Relaxed structures: Hf on InGaAs2(110)

The contact is strained to fit the semiconductor's face, in one or more orientations, and the learned potential PET-MAD chose the terminations. DFT then relaxed each cell, with the semiconductor's middle held.

A periodic cell with two interfaces (As29Ga11Hf30In12), relaxed in r2SCAN:
82
Lattice="0 5.9201 0 -8.3083 0 0 3.7336 -3.5934 39.157" pbc="T T T"
Ga -4.154 0 1.038
Ga 0 0 1.038
As -6.231 1.363 1.038
As -2.077 1.363 1.038
In -6.231 2.96 3.116
In -2.077 2.96 3.116
As -4.154 4.557 3.116
As 0 4.557 3.116
Ga -4.154 0 5.193
Ga 0 0 5.193
As -6.231 1.363 5.193
As -2.077 1.363 5.193
As -4.242 4.47 7.117
In -2.075 3.016 7.259
As 0.001 4.596 7.33
In -6.321 2.853 7.354
Ga -4.074 -0.031 9.046
As -6.194 1.331 9.547
As -2.473 1.738 9.527
Ga 0.417 -0.482 9.664
As -3.499 4.45 10.908
In 0.483 3.164 11.21
Hf -4.342 1.913 11.54
In -1.216 0.553 11.606
As -5.938 0.301 13.173
As -5.806 3.206 13.422
Hf -3.682 -1.114 13.474
Ga -2.587 1.733 13.719
As -0.877 4.623 13.845
Hf 0.341 1.795 14.075
Hf 1.466 -1.048 15.392
Hf -4.776 1.592 15.469
Hf -1.768 0.269 15.989
Hf -1.788 3.173 15.99
As -4.152 -1.245 16.169
Hf 0.657 1.435 17.166
Hf 0.329 -1.603 18.154
Hf -5.321 0.109 18.306
Hf -5.175 3.145 18.252
Hf -2.502 -1.129 18.469
Hf -2.433 1.939 18.652
Hf -0.292 0.462 20.062
Hf -0.679 3.362 20.933
Hf -3.652 3.834 20.857
Hf -5.856 1.813 21.03
Hf 1.925 -1.137 21.098
Hf -2.891 0.924 21.651
Hf 0.268 0.632 23.003
Hf -1.803 -1.536 23.539
Hf -4.416 2.867 23.614
Hf 1.12 3.533 23.645
Hf -5.03 -0.078 23.718
Hf -2.488 1.104 24.855
As -0.635 2.789 25.51
As -5.682 -1.734 25.847
Hf 0.143 -0.405 25.931
Hf -2.991 -1.546 26.416
Hf -5.031 1.402 26.516
Hf -1.818 1.355 27.884
As 1.037 1.251 28.04
As -0.694 -1.745 28.166
Hf 2.079 -1.772 28.484
As -4.006 -0.198 28.687
As -3.956 2.704 28.71
In -1.537 -0.27 30.38
In 1.883 0.705 30.615
As 1.579 -1.986 31.439
Ga -0.363 2.144 31.776
Ga -4.695 2.429 31.843
As -2.432 -2.284 31.875
In -2.498 -0.633 33.964
In 1.657 -0.633 33.964
As -4.575 0.964 33.964
As -0.42 0.964 33.964
As -2.498 -2.231 36.041
As 1.657 -2.231 36.041
Ga -4.575 2.327 36.041
Ga -0.42 2.327 36.041
In -2.498 -0.633 38.118
In 1.657 -0.633 38.118
As -4.575 0.964 38.118
As -0.42 0.964 38.118

A periodic cell with two interfaces (As40Ga17Hf41In17), relaxed in r2SCAN:
115
Lattice="4.1541 5.9201 0 -8.3083 5.9201 0 -0.8981 2.9276 36.6465" pbc="T T T"
Ga -4.154 5.92 1.038
Ga 0 5.92 1.038
As -6.231 7.283 1.038
As -2.077 7.283 1.038
As 2.077 7.283 1.038
Ga -4.154 11.84 1.038
In -2.077 2.96 3.116
As -4.154 4.557 3.116
As 0 4.557 3.116
In -6.231 8.88 3.116
In -2.077 8.88 3.116
As -4.154 10.477 3.116
Ga -4.154 5.92 5.193
Ga 0 5.92 5.193
As -6.231 7.283 5.193
As -2.077 7.283 5.193
As 2.077 7.283 5.193
Ga -4.154 11.84 5.193
As -0.032 4.369 7.017
In -2.276 3.077 7.108
In -6.144 8.844 7.319
As -4.106 10.526 7.299
As -4.298 4.668 7.363
In -2.089 8.768 7.488
Ga -0.179 5.749 8.969
As 1.804 7.148 8.982
Ga -4.241 11.994 9.33
Ga -4.064 5.697 9.73
As -2.014 7.114 9.695
As -5.725 7.806 9.736
In -2.632 3.253 10.647
In 0.541 3.803 10.605
As -2.474 9.906 10.941
Ga 2.557 6.397 11.543
Hf -7.157 6.544 11.79
Hf -5.077 9.565 11.806
Hf -2.214 7.731 12.502
Hf -4.506 4.56 12.586
Hf -0.745 2.861 12.995
As -4.846 7.223 13.105
As -1.986 5.164 13.239
As 0.43 7.947 13.36
As -3.09 10.33 13.534
As 1.49 4.332 13.805
Hf 2.934 6.347 14.868
Hf -0.311 6.021 15.134
Hf -6.384 6.272 15.168
Hf -3.319 6.355 15.308
Hf -4.708 9.028 15.268
Hf -2.559 3.354 15.435
Hf -1.502 9.001 15.373
Hf 0.416 2.903 15.785
Hf 1.798 4.795 17.57
Hf -3.396 10.771 17.612
Hf -4.414 4.801 17.673
Hf -1.29 4.812 17.707
Hf 3.098 7.515 17.833
Hf -6.017 7.563 17.862
Hf 0.074 7.666 17.855
Hf -2.977 7.661 17.969
Hf 0.357 3.348 19.895
Hf -4.775 9.308 19.956
Hf -1.643 9.394 20.011
Hf -2.703 3.486 20.073
Hf 1.673 6.275 20.17
Hf -1.456 6.319 20.36
Hf -3.443 12.117 20.366
Hf -4.526 6.356 20.464
As -5.165 10.832 22.176
Hf -0.011 7.983 22.294
Hf 0.425 4.851 22.577
Hf -6.19 8.137 22.568
Hf -3.098 8.183 22.563
Hf -3.021 4.962 22.739
Hf 3.1 7.702 22.653
Hf -2.847 11.389 23.454
As -0.883 9.664 24.259
As 1.22 6.691 24.366
As -1.143 4.018 24.479
Hf -4.602 6.588 24.948
Hf -5.489 10.48 24.887
Hf -1.48 6.713 24.992
Hf -7.586 8.137 25.271
Ga -3.278 8.975 25.264
Hf 1.131 8.827 25.841
In -2.814 11.429 26.744
As -5.341 8.371 26.86
In 1.146 5.42 27.201
In -3.227 5.834 27.328
As -5.132 13.327 27.296
As -0.741 7.428 27.455
As -2.936 10.304 29.224
Ga -5.026 8.924 29.349
Ga -0.873 2.812 29.371
As -2.942 4.246 29.379
Ga -0.916 8.876 29.442
As -7.164 10.134 29.501
In -2.975 5.888 31.454
In 1.179 5.888 31.454
As -5.052 7.485 31.454
As -0.898 7.485 31.454
In -2.975 11.808 31.454
As -5.052 13.405 31.454
Ga -0.898 2.928 33.531
As -2.975 4.29 33.531
Ga -5.052 8.848 33.531
Ga -0.898 8.848 33.531
As -7.129 10.21 33.531
As -2.975 10.21 33.531
In -2.975 5.888 35.608
In 1.179 5.888 35.608
As -5.052 7.485 35.608
As -0.898 7.485 35.608
In -2.975 11.808 35.608
As -5.052 13.405 35.608

A periodic cell with two interfaces (As54Ga26Hf61In24), relaxed in r2SCAN:
165
Lattice="8.3083 5.9201 0 -8.3083 5.9201 0 0.0977 -1.3508 39.485" pbc="T T T"
Ga 0 0 1.038
Ga -4.154 5.92 1.038
Ga 0 5.92 1.038
Ga 4.154 5.92 1.038
As -6.231 7.283 1.038
As -2.077 7.283 1.038
As 2.077 7.283 1.038
As 6.231 7.283 1.038
In -2.077 2.96 3.116
In 2.077 2.96 3.116
As -4.154 4.557 3.116
As 0 4.557 3.116
As 4.154 4.557 3.116
In -2.077 8.88 3.116
In 2.077 8.88 3.116
As 0 10.477 3.116
Ga 0 0 5.193
As -2.077 1.363 5.193
As 2.077 1.363 5.193
Ga -4.154 5.92 5.193
Ga 0 5.92 5.193
Ga 4.154 5.92 5.193
As -2.077 7.283 5.193
As 2.077 7.283 5.193
As -4.226 4.419 7.121
In -1.996 3.045 7.206
In 2.082 3.093 7.22
As -0.047 10.425 7.187
As 4.262 4.574 7.326
As 0.007 4.687 7.324
In 1.956 8.707 7.421
In -2.057 8.68 7.474
Ga -4.386 5.841 9.061
Ga -0.111 0.017 9.167
In -0.727 6.619 9.218
As 2.004 1.449 9.319
Ga 4.142 6.205 9.278
As -1.931 1.66 9.525
Ga 2.086 7.487 9.763
As -1.795 9.83 10.23
As -3.422 4.777 11.123
In 1.271 5.338 11.234
As -3.513 7.3 11.267
As 4.278 4.486 11.378
Ga -7.264 5.891 11.444
In 2.3 9.3 11.679
Hf 2.443 2.629 11.751
In -0.782 3.124 11.782
Hf 6.44 6.074 11.803
As -0.664 8.696 11.97
Hf -1.47 6.207 12.616
As 4.446 7.639 12.645
Hf -4.957 5.843 13.113
Hf 0.489 1.166 13.762
Hf -2.898 8.664 13.812
Hf 3.698 5.403 14.005
As 1.016 6.828 14.011
Hf 0.569 4.231 14.192
As 2.808 2.589 14.413
Hf 0.034 9.285 14.417
Hf -2.053 2.274 14.578
As 6.441 5.393 14.626
Ga -2.875 4.93 14.726
Hf 3.226 8.728 14.687
As -6.535 5.196 15.132
Hf -1.271 6.678 16.043
Hf -4.695 6.474 16.479
Hf 1.696 6.324 16.564
Hf -0.16 0.386 16.688
Hf 4.783 6.41 16.696
Hf 3.091 3.685 16.89
Hf -1.908 9.554 16.945
Hf -0.173 3.6 17.048
Hf -3.462 3.635 17.177
Hf 1.464 9.514 17.277
Hf -1.792 1.813 18.942
Hf 1.577 1.76 18.89
Hf -3.49 7.729 18.941
Hf -0.23 7.688 18.895
Hf 3.183 7.699 19.019
Hf -1.817 5.004 19.306
Hf -5.101 5.013 19.37
Hf 1.512 4.952 19.428
Hf 4.795 4.957 19.389
Hf -0.256 10.904 19.48
Hf 1.489 9.062 21.206
Hf -3.448 3.137 21.259
Hf -0.198 3.116 21.262
Hf 3.222 3.167 21.335
Hf -1.867 9.036 21.331
Hf 1.61 0.505 21.709
Hf -0.226 6.295 21.662
Hf -3.448 6.303 21.75
Hf 6.349 6.336 21.759
Hf 3.172 6.315 21.876
Hf -0.115 10.587 23.292
Hf -5.194 4.43 23.466
Hf 1.399 4.528 23.509
Hf -1.758 4.368 23.587
Hf 4.972 4.393 23.785
Hf -3.475 1.768 24.136
Hf 1.07 7.62 24.119
Hf 3.333 1.54 24.241
Hf 0.01 1.77 24.273
Hf -1.935 7.164 24.432
As -0.96 9.405 25.504
As 2.875 8.699 25.679
As 1.927 3.235 25.89
Hf -7.031 5.065 25.976
Hf 3.193 5.717 25.953
As -1.806 2.89 26.061
Hf -3.642 5.053 26.136
Hf -0.026 5.152 26.162
Hf 6.358 5.921 26.241
Hf 4.842 2.892 26.646
Ga 2.808 1.113 27.154
As -1.809 6.717 27.528
Hf 0.71 8.254 27.48
Hf 0.09 1.728 27.659
Hf -3.919 2.158 27.768
As -5.512 4.36 28.237
Ga 4.772 5.148 28.329
As 2.037 6.21 28.352
Ga 7.981 5.042 28.497
Hf 2.305 3.599 28.574
Ga -2.229 4.174 28.798
In 1.827 0.656 29.777
In -2.035 1.192 29.824
As -0.059 3.535 29.813
As 0.228 9.118 30.134
As 4.311 3.358 30.178
In -1.934 7.592 30.167
In 3.213 8.197 30.55
Ga -4.217 4.342 32.135
As -2.105 5.849 32.146
As 2.193 6.091 32.092
Ga 0.101 4.653 32.189
As -6.139 5.9 32.249
As 6.344 5.959 32.19
Ga 4.221 4.672 32.3
Ga 0.088 10.493 32.265
In -1.979 1.609 34.292
In 2.175 1.609 34.292
As -4.056 3.207 34.292
As 0.098 3.207 34.292
As 4.252 3.207 34.292
In -1.979 7.529 34.292
In 2.175 7.529 34.292
As 0.098 9.127 34.292
Ga -4.056 4.569 36.369
Ga 0.098 4.569 36.369
Ga 4.252 4.569 36.369
As -6.134 5.932 36.369
As -1.979 5.932 36.369
As 2.175 5.932 36.369
As 6.329 5.932 36.369
Ga 0.098 10.489 36.369
In -1.979 1.609 38.447
In 2.175 1.609 38.447
As -4.056 3.207 38.447
As 0.098 3.207 38.447
As 4.252 3.207 38.447
In -1.979 7.529 38.447
In 2.175 7.529 38.447
As 0.098 9.127 38.447
